Relaxed crystal structures

FeOF (P-6m2), relaxed in r2SCAN+U:
{"group": "P-6m2", "cell": {"a": 3.298, "c": 3.922}, "sites": [["Fe", "1a", 0, 0, 0], ["O", "1c", "1/3", "2/3", 0], ["F", "1b", 0, 0, 0.5]]}

Fe2OF3 (Amm2), relaxed in r2SCAN+U:
{"group": "Amm2", "cell": {"a": 3.1, "b": 6.84, "c": 6.568}, "sites": [["Fe", "2a", 0, 0, 0.02], ["Fe", "2b", 0.5, 0, 0.4794], ["O", "2a", 0, 0, 0.3127], ["F", "2a", 0, 0, 0.7069], ["F", "4e", 0.5, 0.2115, 0.0087]]}

Fe3O2F4 (P42/mnm), relaxed in r2SCAN+U:
{"group": "P4_2/mnm", "cell": {"a": 4.623, "c": 9.498}, "sites": [["Fe", "2a", 0, 0, 0], ["Fe", "4e", 0, 0, 0.3529], ["O", "4f", 0.3006, 0.3006, 0], ["F", "8j", 0.3003, 0.3003, 0.3173]]}

Fe3OF5 (Cmmm), relaxed in r2SCAN+U:
{"group": "Cmmm", "cell": {"a": 6.525, "b": 6.744, "c": 9.628}, "sites": [["Fe", "2a", 0, 0, 0], ["Fe", "4k", 0, 0, 0.3317], ["Fe", "4l", 0, 0.5, 0.1446], ["Fe", "2c", 0.5, 0, 0.5], ["O", "4g", 0.2998, 0, 0], ["F", "8o", 0.3061, 0, 0.3231], ["F", "4j", 0, 0.2028, 0.5], ["F", "8n", 0, 0.209, 0.1725]]}

Fe2VF6 (P42/mnm), relaxed in r2SCAN+U:
{"group": "P4_2/mnm", "cell": {"a": 4.749, "c": 9.861}, "sites": [["V", "2a", 0, 0, 0], ["Fe", "4e", 0, 0, 0.3337], ["F", "4f", 0.3062, 0.3062, 0], ["F", "8j", 0.3008, 0.3008, 0.3346]]}

YbFe2F6 (P42/mnm), relaxed in r2SCAN+U:
{"group": "P4_2/mnm", "cell": {"a": 4.928, "c": 10.169}, "sites": [["Yb", "2a", 0, 0, 0], ["Fe", "4e", 0, 0, 0.3329], ["F", "4f", 0.319, 0.319, 0], ["F", "8j", 0.2913, 0.2913, 0.3258]]}

CdFe2F6 (P42/mnm), relaxed in r2SCAN+U:
{"group": "P4_2/mnm", "cell": {"a": 4.842, "c": 10.132}, "sites": [["Cd", "2a", 0, 0, 0], ["Fe", "4e", 0, 0, 0.3331], ["F", "4f", 0.3161, 0.3161, 0], ["F", "8j", 0.2942, 0.2942, 0.3261]]}

Fe2PdF6 (P42/mnm), relaxed in r2SCAN+U:
{"group": "P4_2/mnm", "cell": {"a": 4.811, "c": 9.963}, "sites": [["Pd", "2a", 0, 0, 0], ["Fe", "4e", 0, 0, 0.3333], ["F", "4f", 0.3135, 0.3135, 0], ["F", "8j", 0.2958, 0.2958, 0.3284]]}
